Relaxed surfaces of SrAg3As2 (P-3m1)

Miller indices refer to the conventional cell with roughly a = 4.5 Å, c = 7.4 Å. A slab's termination, or an adsorbate's site, needn't be the most stable one. Unless it was free, the lattice is the bulk crystal's, which may come from another functional.

A (01-12) slab (15 Ag, 10 As and 5 Sr atoms), relaxed in r2SCAN+rVV10 with the first 6 atoms held:
30
Lattice="4.4522 0 0 0 10.6899 0 0 0 26.9879" pbc="T T F"
As 2.226 7.78 13.041
Ag 0 9.17 13.448
Ag 2.226 0.218 13.494
Ag 0 1.956 13.54
Sr 0 5.563 13.494
As 2.226 3.346 13.947
As 2.226 2.457 7.616
Sr 0 0.114 8.046
Ag 0 3.509 8.158
As 2.226 8.481 8.247
Ag 2.226 5.213 8.289
Ag 0 7.122 8.422
As 0 5.117 10.252
Ag 2.226 9.916 10.532
Ag 2.226 6.565 10.741
Sr 2.226 2.767 10.834
Ag 0 8.295 10.907
As 0 0.524 11.248
As 0 10.602 15.74
Ag 0 2.831 16.081
Ag 2.226 4.56 16.247
Sr 2.226 8.358 16.154
Ag 2.226 1.21 16.456
As 0 6.009 16.736
Ag 0 4.004 18.566
As 2.226 2.644 18.741
Ag 2.226 5.913 18.699
Ag 0 7.616 18.83
Sr 0 0.322 18.941
As 2.226 8.669 19.372

A (01-11) slab (30 Ag, 20 As and 10 Sr atoms), relaxed in r2SCAN+rVV10 with the first 30 atoms held:
60
Lattice="8.6389 0 0 2.2945 8.6037 0 0 0 32.4986" pbc="T T F"
As 8.19 0.12 12.55
As 9.337 4.422 12.55
Sr 2.295 1.692 12.83
Sr 3.442 5.994 12.83
As 5.038 3.264 13.109
As 6.185 7.566 13.109
Ag 5.611 0.808 13.94
Ag 6.758 5.109 13.94
Ag 7.761 2.538 14.539
Ag 8.909 6.84 14.539
Ag 1.273 4.268 15.139
Ag 2.42 8.57 15.139
As 1.846 1.812 15.97
As 2.993 6.114 15.97
Sr 4.589 3.384 16.249
Sr 5.736 7.686 16.249
As 6.185 0.654 16.529
As 7.332 4.956 16.529
Ag 7.905 2.5 17.36
Ag 9.053 6.801 17.36
Ag 1.417 4.23 17.959
Ag 2.564 8.532 17.959
Ag 2.42 1.658 18.558
Ag 3.567 5.96 18.558
As 4.14 3.504 19.389
As 5.288 7.805 19.389
Sr 5.736 0.774 19.669
Sr 6.884 5.076 19.669
As 8.48 2.346 19.949
As 9.627 6.648 19.949
Ag 5.436 7.764 8.139
Ag 5.466 0.792 8.535
Ag 6.638 5.193 8.537
As 8.432 6.963 8.834
As 7.229 2.682 8.924
Ag 4.583 3.384 9.017
As 2.933 1.449 9.442
Sr 1.272 4.267 9.412
As 4.115 5.885 9.444
Sr 2.392 8.577 9.447
Ag 6.356 7.523 10.635
Ag 5.147 1.474 11.209
Ag 6.019 4.766 11.211
Ag 7.75 2.545 11.551
Ag 8.872 6.845 11.572
Ag 1.453 4.224 20.927
Ag 2.575 8.525 20.948
Ag 2.884 0.992 21.289
Ag 4.307 6.304 21.288
Ag 3.969 3.547 21.863
As 5.098 1.017 23.057
Sr 7.933 2.492 23.052
As 6.21 5.185 23.055
Sr 9.053 6.803 23.087
Ag 5.742 7.685 23.482
As 3.096 8.388 23.575
As 1.894 4.107 23.665
Ag 2.565 1.674 23.963
Ag 3.687 5.877 23.961
Ag 4.89 3.306 24.36

A (21-31) slab (48 Ag, 32 As and 16 Sr atoms), relaxed in r2SCAN+rVV10 with the first 34 atoms held:
96
Lattice="10.6899 0 0 -4.6912 16.6286 0 0 0 26.8635" pbc="T T F"
As 7.78 6.497 11.408
As 5.434 14.811 11.408
Ag 6.389 4.317 12.014
Ag -0.826 4.405 11.99
Sr 2.781 4.361 12.002
Ag 4.043 12.631 12.014
Ag -3.171 12.719 11.99
Sr 0.436 12.675 12.002
As 8.473 2.225 12.595
As 6.127 10.539 12.595
Ag 5.345 1.788 12.717
Ag 2.999 10.102 12.717
As 2.217 1.351 12.838
As -0.129 9.666 12.838
Ag -1.52 7.486 13.444
Sr 5.563 7.53 13.432
Ag 1.956 7.574 13.42
Ag -3.866 15.8 13.444
Sr 3.217 15.844 13.432
Ag -0.39 15.888 13.42
As 0.564 5.394 14.025
As -1.781 13.708 14.025
Ag 8.126 4.957 14.147
Ag 5.781 13.271 14.147
As 4.998 4.52 14.268
As 2.653 12.834 14.268
Ag 7.083 2.428 14.849
Ag 4.737 10.742 14.849
Ag 3.607 2.34 14.874
Sr 0 2.384 14.862
Sr -2.346 10.698 14.862
Ag 1.261 10.655 14.874
As 5.692 0.248 15.455
As 3.346 8.563 15.455
Sr 0.358 11.22 7.759
As 5.67 9.058 7.905
Ag 7.206 11.066 8.062
Ag 4.125 11.006 8.198
As 6.602 2.773 8.286
As 2.471 -0.001 8.385
As 0.195 8.303 8.547
Ag 4.957 0.754 8.623
Ag 2.961 8.542 8.587
Sr 5.677 6.249 9.141
Ag 2.621 2.498 9.161
Ag -0.461 14.67 9.222
Ag 1.709 6.179 9.272
Sr 3.238 14.882 9.257
Ag -1.227 6.206 9.421
As -1.835 12.444 9.469
Ag 8.647 3.491 9.595
As 0.533 3.964 9.649
As 2.492 12.066 9.742
Ag -3.263 14.687 9.787
Ag 5.747 12.376 9.946
As 4.96 3.331 9.993
Ag 7.09 1.288 10.532
Sr -2.301 9.443 10.549
Ag 4.929 9.501 10.543
Ag 1.293 9.818 10.536
Sr 0.048 1.097 10.648
Ag 3.34 0.196 10.926
As 3.398 7.301 11.076
As 1.068 15.695 11.162
Ag 0.297 7.339 11.363
Ag -2.207 16.034 15.5
As 7.712 7.678 15.701
As 5.382 16.072 15.788
Ag -0.558 6.549 15.938
Sr 2.733 5.648 16.215
Ag 6.381 5.456 16.332
Ag -3.203 13.556 16.328
Sr 0.391 13.93 16.314
Ag 3.851 13.873 16.32
As 8.511 3.414 16.871
Ag 3.033 10.997 16.918
Ag 1.353 8.687 17.077
As 6.288 11.308 17.121
As 2.248 2.781 17.214
Ag 4.824 3.254 17.268
Ag 4.008 0.539 17.443
As -0.074 10.929 17.395
Ag 1.073 0.566 17.591
Sr 5.542 8.491 17.606
Ag -1.449 8.703 17.641
Sr 7.795 0.496 17.723
Ag 0.161 4.247 17.703
Ag 8.514 5.991 18.24
Ag 5.819 14.831 18.276
As -2.105 15.071 18.317
As 0.31 6.746 18.479
As 6.869 3.972 18.577
Ag 4.655 12.368 18.665
Ag 1.575 12.308 18.801
As 3.11 14.315 18.958
Sr -2.268 12.153 19.105

A (0001) slab (12 Ag, 8 As and 4 Sr atoms), relaxed in r2SCAN+rVV10 with the first 10 atoms held:
24
Lattice="4.4522 0 0 0 7.7115 0 0 0 30.2064" pbc="T T F"
As 0 2.57 13.264
As 2.226 6.426 13.264
Ag 2.226 1.285 13.933
Ag 0 5.141 13.933
Ag 0 0 15.103
Ag 2.226 3.856 15.103
Ag 0 2.57 16.274
Ag 2.226 6.426 16.274
As 2.226 1.285 16.942
As 0 5.141 16.942
Ag 0 0.053 8.268
Ag 0 2.748 8.797
Ag 2.226 6.317 8.998
As 2.226 1.296 9.177
As 0 5.19 9.441
Sr 2.226 3.833 11.339
Sr 0 0.003 11.443
Sr 2.226 3.853 18.764
Sr 0 0.022 18.867
As 2.226 6.377 20.765
As 0 2.559 21.03
Ag 0 5.25 21.208
Ag 2.226 1.108 21.409
Ag 2.226 3.803 21.939

A (10-10) slab (24 Ag, 16 As and 8 Sr atoms), relaxed in r2SCAN+rVV10 with the first 20 atoms held:
48
Lattice="7.4032 0 0 0 8.9044 0 0 0 30.8229" pbc="T T F"
As 1.862 0 12.841
Ag 4.872 0 12.841
As 1.862 4.452 12.841
Ag 4.872 4.452 12.841
Ag 2.531 2.226 14.126
As 5.541 2.226 14.126
Ag 2.531 6.678 14.126
As 5.541 6.678 14.126
Sr 0 0 15.411
Ag 3.702 0 15.411
Sr 0 4.452 15.411
Ag 3.702 4.452 15.411
As 1.862 2.226 16.697
Ag 4.872 2.226 16.697
As 1.862 6.678 16.697
Ag 4.872 6.678 16.697
Ag 2.531 0 17.982
As 5.541 0 17.982
Ag 2.531 4.452 17.982
As 5.541 4.452 17.982
Sr 0.367 4.452 7.998
Ag 3.427 0 8.858
As 2.119 2.24 8.956
As 2.119 6.664 8.956
Ag 0.7 0 9.196
Ag 4.814 2.333 9.246
Ag 4.814 6.571 9.246
As 5.743 0 10.13
As 5.758 4.452 10.216
Ag 2.991 4.452 10.462
Ag 3.19 1.773 11.429
Ag 3.19 7.131 11.429
Sr 7.39 2.261 11.608
Sr 7.39 6.643 11.608
Sr 0.013 2.191 19.215
Sr 0.013 6.714 19.215
Ag 4.213 2.679 19.394
Ag 4.213 6.226 19.394
Ag 4.412 0 20.361
As 1.645 0 20.607
As 1.66 4.452 20.693
Ag 2.589 2.119 21.576
Ag 6.703 4.452 21.627
Ag 2.589 6.786 21.576
As 5.284 2.212 21.867
As 5.284 6.693 21.867
Ag 3.976 4.452 21.965
Sr 7.036 0 22.825

A (10-10) slab (36 Ag, 24 As and 12 Sr atoms), relaxed in r2SCAN+rVV10 with the first 20 atoms held:
72
Lattice="7.4032 0 0 0 8.9044 0 0 0 38.5344" pbc="T T F"
As 1.862 2.226 16.697
Ag 4.872 2.226 16.697
As 1.862 6.678 16.697
Ag 4.872 6.678 16.697
Ag 2.531 0 17.982
As 5.541 0 17.982
Ag 2.531 4.452 17.982
As 5.541 4.452 17.982
Sr 0 2.226 19.267
Ag 3.702 2.226 19.267
Sr 0 6.678 19.267
Ag 3.702 6.678 19.267
As 1.862 0 20.552
Ag 4.872 0 20.552
As 1.862 4.452 20.552
Ag 4.872 4.452 20.552
Ag 2.531 2.226 21.838
As 5.541 2.226 21.838
Ag 2.531 6.678 21.838
As 5.541 6.678 21.838
Sr 0.345 4.452 7.982
Ag 3.431 0 8.799
As 2.107 2.247 8.942
As 2.107 6.658 8.942
Ag 0.722 0 9.209
Ag 4.777 2.345 9.258
Ag 4.777 6.559 9.258
As 5.752 0 10.072
As 5.749 4.452 10.208
Ag 2.915 4.452 10.451
Ag 3.15 1.656 11.407
Ag 3.15 7.248 11.407
Sr 7.393 2.286 11.612
Sr 7.393 6.618 11.612
Ag 5.072 0 12.688
Ag 4.722 4.452 12.724
As 1.789 0 12.924
As 1.879 4.452 12.899
Ag 2.602 2.244 14.121
As 5.496 2.217 14.112
Ag 2.602 6.66 14.121
As 5.496 6.687 14.112
Ag 3.787 0 15.307
Sr 7.393 0 15.439
Ag 3.747 4.452 15.411
Sr 7.386 4.452 15.404
Sr 0.01 0 23.096
Sr 0.017 4.452 23.131
Ag 3.656 4.452 23.123
Ag 3.616 0 23.227
As 1.907 2.217 24.422
Ag 4.801 2.244 24.414
As 1.907 6.687 24.422
Ag 4.801 6.66 24.414
As 5.614 0 25.61
As 5.524 4.452 25.635
Ag 2.332 0 25.846
Ag 2.681 4.452 25.811
Sr 0.01 2.286 26.922
Sr 0.01 6.618 26.922
Ag 4.253 1.656 27.128
Ag 4.253 7.248 27.128
Ag 4.488 4.452 28.083
As 1.655 4.452 28.326
As 1.652 0 28.462
Ag 6.681 0 29.325
Ag 2.627 2.345 29.276
Ag 2.627 6.559 29.276
As 5.296 2.247 29.593
As 5.296 6.658 29.593
Ag 3.972 0 29.736
Sr 7.058 4.452 30.552

A (11-23) slab (21 Ag, 14 As and 7 Sr atoms), relaxed in r2SCAN+rVV10 with the first 16 atoms held:
42
Lattice="7.7115 0 0 3.8557 9.9703 0 0 0 26.5496" pbc="T T F"
Ag 6.426 2.127 11.369
Sr 7.711 5.497 11.411
Ag 8.997 8.867 11.454
As 1.285 2.623 11.817
Ag 3.856 9.737 12.238
As 10.282 6.88 12.659
Ag 2.57 0.636 13.022
Sr 3.856 4.006 13.064
Ag 5.141 7.376 13.107
As 5.141 1.132 13.47
Ag 7.711 8.246 13.891
As 6.426 5.389 14.312
Sr 7.711 2.515 14.717
Ag 10.282 9.115 14.675
Ag 8.997 5.885 14.76
As 5.141 9.611 15.123
As 2.825 1.273 7.707
Sr 7.938 8.385 8.134
As 9.106 5.61 8.218
Ag 6.81 4.739 8.482
Ag 5.258 1.921 8.655
Ag 2.903 3.644 8.679
Ag 8.179 2.429 9.196
Ag 5.197 9.811 9.251
As 10.382 9.788 9.321
Sr 3.745 6.862 9.797
As 5.039 4.081 10.128
Ag 3.292 1.394 10.523
As 6.417 8.324 10.96
Ag 5.054 7.082 15.938
As 2.578 3.938 15.979
Sr 3.857 1.12 16.34
Ag 5.134 4.246 16.295
As 8.891 8.163 16.737
Ag 7.484 5.744 17.01
Ag 2.792 6.142 17.354
Ag 8.579 3.261 17.693
Ag 6.677 8.214 17.914
Sr 11.316 9.649 17.941
As 6.227 2.469 17.954
Ag 5.737 4.741 18.946
As 4.717 7.011 18.901

A (21-33) slab (54 Ag, 36 As and 18 Sr atoms), relaxed in r2SCAN+rVV10 with the first 38 atoms held:
108
Lattice="11.7794 0 0 1.6828 17.1956 0 0 0 26.6936" pbc="T T F"
Ag 1.683 7.634 11.465
Ag 2.524 16.231 11.465
Ag 7.573 0.538 11.706
Ag 8.414 9.136 11.706
As 4.207 5.803 11.981
As 5.048 14.401 11.981
Sr 9.255 3.705 12.092
Sr 10.097 12.303 12.092
As 2.524 1.608 12.202
As 3.366 10.205 12.202
Ag 10.938 6.873 12.478
Ag 11.779 15.47 12.478
Ag 5.89 8.375 12.719
Ag 6.731 16.972 12.719
Ag 11.779 1.279 12.961
Ag 12.621 9.877 12.961
As 8.414 6.544 13.236
As 9.255 15.142 13.236
Sr 1.683 4.446 13.347
Sr 2.524 13.044 13.347
As 6.731 2.349 13.457
As 7.573 10.946 13.457
Ag 3.366 7.614 13.733
Ag 4.207 16.211 13.733
Ag 9.255 0.518 13.974
Ag 10.097 9.116 13.974
Ag 4.207 2.02 14.216
Ag 5.048 10.618 14.216
As 0.841 7.285 14.491
As 1.683 15.883 14.491
Sr 5.89 5.187 14.602
Sr 6.731 13.785 14.602
As 10.938 3.09 14.712
As 11.779 11.687 14.712
Ag 7.573 8.355 14.988
Ag 8.414 16.953 14.988
Ag 1.683 1.259 15.229
Ag 2.524 9.857 15.229
As 3.777 6.891 7.147
As 3.822 14.457 7.072
As 4.034 4.678 7.791
Ag 6.01 13.614 8.061
As 3.588 16.668 8.092
Ag 1.634 13.967 8.249
Sr 9.05 10.104 8.343
Sr 8.278 1.684 8.41
Ag 5.801 6.418 8.667
Ag 2.022 7.76 8.715
Ag 8.182 15.353 8.656
Ag 10.679 13.367 8.957
Ag 12.998 16.669 9.024
Ag 9.958 4.832 9.104
As 8.213 12.867 9.155
As 7.492 4.47 9.292
As 6.582 8.869 9.434
As 5.882 0.373 9.535
Sr 1.107 2.225 9.575
Ag 8.452 7.094 9.709
Ag 11.262 7.377 9.74
Sr 1.819 10.948 9.69
Ag 3.902 14.363 9.772
Ag 2.689 5.309 9.912
Ag 10.476 15.88 10.096
Ag 5.132 16.953 10.324
Ag 4.251 8.247 10.473
As 11.964 5.044 10.571
As 10.963 9.683 10.645
As 12.601 13.738 10.641
As 10.137 1 10.742
Sr 5.092 3.005 10.847
Sr 5.924 11.552 10.902
Ag 7.593 14.656 11.278
Ag 6.687 5.917 11.414
Ag 8.458 2.976 15.279
Ag 9.235 11.432 15.416
Sr 10.052 5.888 15.846
Sr 10.904 14.536 15.791
As 5.007 7.892 15.952
As 5.865 16.405 16.049
As 3.181 3.849 16.122
As 4.227 12.351 16.053
Ag 10.894 0.647 16.22
Ag 11.695 9.135 16.37
Ag 6.351 10.208 16.598
Ag 0.677 3.584 16.781
Ag 12.925 11.725 16.922
Ag 3.883 1.516 16.954
Ag 6.693 1.799 16.985
Sr 3.229 15.141 17.005
Sr 2.257 6.667 17.119
As 9.262 8.519 17.159
As 8.563 0.024 17.26
As 7.652 4.423 17.401
As 8.616 13.221 17.538
Ag 5.186 4.061 17.589
Ag 3.829 9.419 17.67
Ag 6.15 12.722 17.737
Ag 1.343 1.133 17.978
Ag 9.344 2.475 18.026
Ag 8.646 10.736 18.037
Sr 6.866 7.209 18.283
Ag 3.415 12.121 18.444
Sr 7.778 15.984 18.351
As 1.461 9.42 18.602
Ag 10.818 12.475 18.633
As 11.11 4.217 18.901
As 11.369 2.005 19.546
As 1.227 11.631 19.621

A (01-13) slab (30 Ag, 20 As and 10 Sr atoms), relaxed in r2SCAN+rVV10 with the first 22 atoms held:
60
Lattice="8.9044 0 0 -2.2261 13.7334 0 0 0 25.7924" pbc="T T F"
Ag 2.226 10.204 11.564
Ag 6.678 10.204 11.564
As 0 11.647 11.694
As 4.452 11.647 11.694
Ag 0 8.49 11.857
Ag 4.452 8.49 11.857
As 0 5.334 12.02
As 4.452 5.334 12.02
Ag 2.226 6.777 12.15
Ag 6.678 6.777 12.15
Sr 2.226 3.248 12.896
Sr 6.678 3.248 12.896
Ag 0 13.452 13.642
Ag 4.452 13.452 13.642
As 0 1.161 13.772
As 4.452 1.161 13.772
Ag 2.226 11.738 13.935
Ag 6.678 11.738 13.935
As 2.226 8.582 14.099
As 6.678 8.582 14.099
Ag 0 10.024 14.229
Ag 4.452 10.024 14.229
As 6.67 12.743 7.782
As 2.222 12.481 8.006
Ag 2.331 0.092 8.154
Ag 6.561 0.096 8.155
Ag -0.006 1.607 8.233
Sr -0.008 10.454 8.771
Sr 4.451 10.455 8.768
As 2.224 8.189 9.434
As 6.668 8.252 9.429
Ag -0.032 6.914 9.639
As 2.22 2.299 9.659
As 6.678 2.305 9.662
Ag 2.209 5.226 9.734
Ag 4.472 6.884 9.655
Ag 6.684 5.171 9.776
Ag 4.434 3.563 10.041
Ag 0.009 3.541 10.197
Sr 4.45 0.057 10.825
Sr 6.679 13.687 10.889
Sr 4.451 6.542 14.904
Sr 0.003 6.438 14.968
Ag 4.443 2.954 15.595
Ag 0.018 2.932 15.752
Ag 6.673 1.324 16.016
Ag 2.243 1.269 16.059
As 2.233 4.196 16.133
As 6.679 4.19 16.13
Ag 6.659 13.345 16.137
Ag 2.259 13.315 16.153
As 0.002 12.04 16.358
As 4.463 11.976 16.364
Sr 2.234 9.774 17.021
Sr 6.679 9.774 17.024
Ag 4.458 4.889 17.56
Ag 2.121 6.404 17.638
Ag 6.795 6.399 17.637
As 0.004 7.747 17.787
As 4.46 7.486 18.01

A (11-23) slab (42 Ag, 28 As and 14 Sr atoms), relaxed in r2SCAN+rVV10 with the first 34 atoms held:
84
Lattice="10.6899 0 0 5.127 14.3847 0 0 0 26.9706" pbc="T T F"
As 7.344 0.084 11.427
As 4.563 7.276 11.427
Sr 2.346 5.041 11.832
Ag 9.428 5.024 11.79
Ag 6.647 12.217 11.79
Sr 10.254 12.233 11.832
Ag 5.953 5.058 11.875
Ag 13.861 12.25 11.875
As 10.819 2.806 12.238
As 8.037 9.998 12.238
Ag 7.691 2.974 12.659
Ag 4.909 10.166 12.659
As 4.563 3.142 13.08
As 12.471 10.335 13.08
Ag 9.428 0.89 13.443
Ag 6.647 8.083 13.443
Sr 2.346 0.907 13.485
Ag 5.953 0.924 13.528
Ag 3.171 8.116 13.528
Sr 10.254 8.099 13.485
As 8.037 5.864 13.891
As 5.256 13.056 13.891
Ag 4.909 6.032 14.312
Ag 12.818 13.225 14.312
As 12.471 6.201 14.733
As 9.69 13.393 14.733
Ag 6.647 3.949 15.096
Sr 10.254 3.965 15.138
Ag 14.555 11.141 15.096
Sr 7.473 11.158 15.138
Ag 3.171 3.982 15.181
Ag 11.08 11.175 15.181
As 8.037 1.73 15.544
As 5.256 8.922 15.544
As 9.975 0.595 7.606
Ag 1.027 2.382 7.609
As 7.281 8.116 8.124
Ag 8.145 2.05 8.493
As 2.953 3.708 8.599
Sr 5.102 5.875 8.561
Sr 13.009 13.042 8.618
As 10.84 10.948 8.693
Ag 11.996 5.561 8.859
Ag 9.237 12.824 8.877
Ag 8.754 6.075 9.03
Ag 9.558 8.825 9.085
Ag 5.896 13.581 9.227
Ag 10.134 3.607 9.571
Ag 7.578 10.704 9.611
As 7.316 4.086 9.718
Ag 5.46 8.973 9.696
As 4.605 11.33 9.85
Sr 5.058 1.965 10.21
Sr 12.882 9.212 10.218
Ag 1.685 2.016 10.263
As 10.755 6.99 10.524
Ag 9.695 0.942 10.588
As 8.017 14.143 10.608
Ag 7.636 7.695 10.952
Ag 12.873 8.504 16.019
Ag 5.686 0.872 16.383
As 1.801 2.055 16.362
As 9.753 9.209 16.447
Ag 8.134 14.183 16.708
Sr 7.626 6.987 16.752
Sr 15.45 14.234 16.761
As 5.213 4.869 17.121
Ag 4.358 7.226 17.274
As 13.193 12.113 17.252
Ag 2.24 5.495 17.359
Ag 10.374 12.592 17.399
Ag 3.922 2.618 17.744
Ag 10.95 7.374 17.885
Ag 11.754 10.124 17.94
Ag 11.271 3.375 18.094
Ag 8.512 10.638 18.112
As 9.668 5.25 18.277
Sr 7.499 3.157 18.353
Sr 4.717 10.324 18.41
As 6.865 12.491 18.372
Ag 12.363 14.149 18.478
As 13.227 8.083 18.846
As 5.406 1.219 19.364
Ag 8.791 13.817 19.362

A (12-32) slab (24 Ag, 16 As and 8 Sr atoms), relaxed in r2SCAN+rVV10 with the first 18 atoms held:
48
Lattice="8.6389 0 0 4.0498 10.8488 0 0 0 26.2482" pbc="T T F"
As 7.94 10.667 11.538
Ag 9.661 8.654 11.745
Sr 1.147 1.399 11.768
Ag 5.323 4.992 11.791
Ag 3.172 6.823 11.768
As 7.043 2.979 11.998
As 2.743 3.901 12.894
Ag 6.614 0.057 13.124
Ag 4.463 1.888 13.101
Sr 8.639 5.481 13.124
Ag 4.175 9.075 13.147
As 5.896 7.062 13.354
As 10.235 7.984 14.25
Ag 7.617 2.309 14.503
Ag 5.467 4.14 14.48
Ag 3.316 5.971 14.457
Sr 7.492 9.564 14.48
As 0.699 0.295 14.71
As 5.882 1.254 7.839
Sr 8.668 0.152 7.892
Ag 4.305 3.358 8.042
As 1.662 2.534 8.771
Ag 9.618 9.533 9.005
Ag 3.598 0.753 9.074
Sr 7.504 4.015 9.09
As 4.88 5.705 9.106
Ag 3.135 7.654 9.154
Ag 2.232 5.017 9.291
As 9.165 6.916 9.751
Ag 6.253 1.041 10.477
Sr 6.371 8.136 10.451
As 12.231 9.78 10.602
Ag 3.724 3.058 10.676
Ag 4.913 7.909 15.571
As 5.078 1.235 15.696
Ag 11.191 9.862 15.694
Sr 2.285 2.82 15.895
As 8.133 4.081 16.467
Ag 6.452 6.002 16.913
Ag 5.519 3.396 17.106
As 3.788 5.359 17.132
Ag 7.565 1.425 17.22
Sr 9.752 6.947 17.194
Ag 5.019 10.244 17.186
As 6.928 8.504 17.52
Ag 8.907 10.18 17.479
Ag 4.299 7.693 18.212
As 11.332 9.836 18.405

A (11-20) slab (15 Ag, 10 As and 5 Sr atoms), relaxed in r2SCAN+rVV10 with the first 6 atoms held:
30
Lattice="7.4032 0 0 0 7.7115 0 0 0 24.3044" pbc="T T F"
Sr 0 0 12.152
Ag 3.702 0 12.152
Ag 2.531 2.57 12.152
As 5.541 2.57 12.152
As 1.862 5.141 12.152
Ag 4.872 5.141 12.152
As 5.328 2.314 7.556
As 2.076 5.397 7.556
Sr 0 0 7.695
Ag 3.702 0 7.783
Ag 2.725 2.777 7.775
Ag 4.678 4.935 7.775
As 1.843 1.311 9.844
Sr 0 3.856 9.777
As 5.561 6.4 9.844
Ag 4.971 1.29 9.968
Ag 2.432 6.422 9.968
Ag 3.702 3.856 10.094
Ag 3.702 3.856 14.211
Ag 4.971 1.29 14.337
Ag 2.432 6.422 14.337
As 1.843 1.311 14.461
Sr 0 3.856 14.527
As 5.561 6.4 14.461
Ag 3.702 0 16.521
Ag 2.725 2.777 16.529
Ag 4.678 4.935 16.529
Sr 0 0 16.609
As 5.328 2.314 16.749
As 2.076 5.397 16.749

A (01-13) slab (15 Ag, 10 As and 5 Sr atoms), relaxed in r2SCAN+rVV10 with the first 11 atoms held:
30
Lattice="4.4522 0 0 -2.2261 13.7334 0 0 0 25.629" pbc="T T F"
Ag 2.226 10.204 11.564
As 0 11.647 11.694
Ag 0 8.49 11.857
As 0 5.334 12.02
Ag 2.226 6.777 12.15
Sr 2.226 3.248 12.896
Ag 0 13.452 13.642
As 0 1.161 13.772
Ag 2.226 11.738 13.935
As 2.226 8.582 14.099
Ag 0 10.024 14.229
As 2.226 12.601 7.85
Ag 2.226 0.022 8.035
Ag 0 1.623 8.203
Sr 0 10.455 8.77
As 2.226 8.248 9.408
As 2.226 2.356 9.566
Ag 0 6.948 9.614
Ag 2.226 5.28 9.714
Ag 0 3.661 10.079
Sr 2.226 13.676 10.876
Sr 0 6.424 14.952
Ag 0 3.033 15.637
Ag 2.226 1.374 16.009
As 2.226 4.241 16.035
Ag 2.226 13.37 16.124
As 0 12.028 16.335
Sr 2.226 9.783 17.031
Ag 2.226 6.393 17.531
As 0 7.622 17.808
